Relaxed point defects in HfSn3O8 (P2/c)

Each is one defect in a periodic cell, named by the atoms that it adds and removes. Nearby atoms may have rearranged, and its site needn't be the most stable one. Unless it was free, the lattice is the bulk crystal's, which may come from another functional.

Sn in place of one O atom (Hf8O63Sn25, charge +3, atomic moments summing to 0.9 μB), loosely relaxed in r2SCAN:
96
Lattice="-9.5598 -5.7403 -0.0621 9.5598 -5.7403 0.0621 0.0316 -5.7403 10.4752" pbc="T T T"
O -1.358 -3.47 0.286
O 3.529 -9.372 0.367
O -1.345 -9.276 0.413
O -5.822 -6.422 0.366
O -1.08 -6.31 0.416
O 3.476 -3.587 0.433
O 8.462 -6.402 0.451
Sn 2.608 -5.401 1.226
Sn 5.229 -4.657 1.209
Hf -0.034 -10.587 1.292
Sn 2.392 -8.018 1.337
Sn 7.148 -7.69 1.308
Sn -7.146 -7.634 1.272
Sn -2.334 -7.628 1.293
Sn -4.735 -4.858 1.274
Hf -0.29 -4.683 1.411
O -8.513 -6.458 2.145
O 1.451 -3.725 2.131
O -3.487 -3.509 2.15
O -3.642 -6.367 2.191
O 5.872 -6.382 2.181
O 0.977 -6.328 2.201
O 1.304 -9.39 2.297
O -3.433 -9.11 2.275
O -1.203 -2.4 2.897
O -1.122 -10.928 3.025
O -6.07 -8.012 2.993
O -1.224 -8.019 3.002
O -5.869 -5.188 2.98
O 3.662 -5.106 3.04
O 3.524 -8.081 3.098
O -1.18 -5.165 3.094
Hf -0.021 -12.499 3.939
Sn -2.323 -9.567 3.946
Sn -4.76 -6.718 3.908
Sn 4.781 -6.702 3.921
Sn -2.448 -3.814 3.915
Sn 2.45 -9.647 4.029
Hf 0.024 -6.754 3.974
Sn 2.444 -3.779 4.055
O -3.685 -10.856 4.738
O 1.09 -10.909 4.827
O -8.24 -7.988 4.806
O -3.445 -7.987 4.786
O 1.348 -8.014 4.836
O 6.101 -7.947 4.812
O -3.695 -5.121 4.794
O 1.113 -5.112 4.797
O -1.258 -9.221 5.645
O 3.704 -6.312 5.63
O -1.072 -12.085 5.656
O 3.692 -12.057 5.686
O -5.999 -9.17 5.652
O 3.527 -9.207 5.715
O 8.266 -9.198 5.665
O -1.046 -6.342 5.658
Sn -2.382 -13.371 6.491
Sn -4.738 -10.527 6.486
Hf 0.03 -10.512 6.548
Sn -2.355 -7.641 6.485
Sn 2.434 -7.597 6.536
Hf 0.028 -4.728 6.51
Sn 2.436 -13.355 6.602
Sn 4.812 -10.491 6.575
O -3.625 -6.318 7.336
O -3.619 -12.059 7.404
O -8.203 -9.22 7.366
O -3.505 -9.186 7.386
O 1.316 -9.183 7.426
O 1.128 -6.335 7.425
O 1.142 -12.066 7.486
O 6.103 -9.189 7.459
O -1.265 -13.672 8.237
O -5.823 -10.898 8.204
O -1.331 -7.966 8.24
O 3.557 -7.976 8.248
O -1.002 -10.836 8.303
O 8.556 -10.838 8.308
O 3.495 -13.702 8.356
O 3.743 -10.864 8.352
Sn -4.705 -12.455 9.113
Sn 4.907 -12.465 9.064
Sn -7.145 -9.643 9.069
Sn -2.414 -9.587 9.062
Sn 2.421 -9.474 9.081
Sn 7.272 -9.523 9.127
Hf 0.027 -6.73 9.123
Hf 0.055 -12.463 9.172
O 6.072 -10.961 9.949
O -8.441 -10.903 10.008
O -3.604 -10.925 10.023
O -3.549 -8.029 10.039
O -3.489 -13.828 10.084
O 1.272 -13.841 10.058
O 1.362 -7.985 10.077
O 1.209 -10.83 10.165

Sn in place of one O atom (Hf8O63Sn25, charge +5, atomic moments summing to 0.7 μB), loosely relaxed in r2SCAN:
96
Lattice="-9.5598 -5.7403 -0.0621 9.5598 -5.7403 0.0621 0.0316 -5.7403 10.4752" pbc="T T T"
O -1.38 -3.425 0.2
O 3.519 -9.45 0.314
O -5.817 -6.457 0.316
O -1.234 -9.201 0.352
O 8.433 -6.394 0.43
O -1.099 -6.277 0.444
O 3.734 -6.431 0.533
O 3.489 -3.678 0.489
Sn -4.719 -4.919 1.247
Hf -0.07 -10.608 1.314
Sn 2.391 -8.103 1.3
Sn -2.34 -7.656 1.285
Sn 7.113 -7.689 1.279
Sn -7.145 -7.595 1.275
Sn 2.357 -5.189 1.314
Sn 5.172 -4.753 1.273
Hf -0.442 -4.586 1.428
O -8.54 -6.475 2.145
O -3.467 -3.565 2.11
O -3.421 -9.167 2.224
O 1.078 -6.452 2.159
O -3.658 -6.414 2.188
O 5.92 -6.379 2.236
O 1.32 -3.662 2.19
O 1.29 -9.447 2.306
O -1.19 -2.509 2.817
O -5.877 -5.217 2.95
O 3.653 -5.1 2.923
O -1.145 -10.971 3.031
O -1.229 -8.052 2.986
O 3.494 -8.09 3.011
O -6.101 -8.037 2.992
O -1.192 -5.235 3.105
Hf -0.058 -12.558 3.928
Sn -2.348 -9.587 3.926
Sn 4.762 -6.758 3.9
Sn -4.789 -6.734 3.914
Sn -2.475 -3.871 3.913
Sn 2.447 -9.685 4.017
Hf 0.008 -6.8 3.981
Sn 2.435 -3.769 4.101
O -3.727 -10.879 4.675
O 1.076 -10.95 4.799
O 1.331 -8.065 4.835
O -8.275 -8.012 4.849
O -3.483 -8.016 4.765
O 6.102 -7.984 4.775
O -3.707 -5.169 4.813
O 1.115 -5.146 4.774
O -1.085 -12.103 5.647
O -1.308 -9.218 5.631
O 8.268 -9.226 5.634
O 3.673 -6.331 5.57
O 3.649 -12.086 5.692
O -6.044 -9.203 5.706
O 3.53 -9.223 5.686
O -1.044 -6.376 5.655
Sn -4.72 -10.572 6.428
Sn -2.387 -13.425 6.465
Hf 0.026 -10.48 6.455
Sn -2.425 -7.619 6.474
Sn 2.427 -7.616 6.524
Hf 0.014 -4.754 6.509
Sn 2.383 -13.354 6.646
Sn 4.786 -10.525 6.593
O -3.569 -9.188 7.345
O -3.611 -12.098 7.353
O 1.281 -9.18 7.426
O -3.714 -6.358 7.395
O 1.146 -6.329 7.443
O 1.084 -12.043 7.511
O -8.27 -9.219 7.453
O 6.102 -9.226 7.46
O -5.787 -11.001 8.131
O -1.288 -13.677 8.238
O -1.095 -10.798 8.248
O -1.365 -7.964 8.203
O 3.562 -8.013 8.231
O 3.676 -10.875 8.329
O 8.525 -10.869 8.295
O 3.322 -13.705 8.461
Sn -7.078 -9.814 9
Sn -2.516 -9.52 9.03
Sn -4.663 -12.515 9.074
Sn 4.771 -12.458 9.147
Hf -0.163 -12.274 9.079
Sn 7.252 -9.561 9.143
Sn 2.41 -9.48 9.064
Hf -0.01 -6.76 9.109
O -8.471 -10.856 10.002
O -3.609 -10.943 9.979
O 5.996 -10.938 10
O -3.59 -8.024 10.026
O -3.464 -13.835 10.069
O 1.385 -7.988 10.087
O 1.146 -10.813 10.175
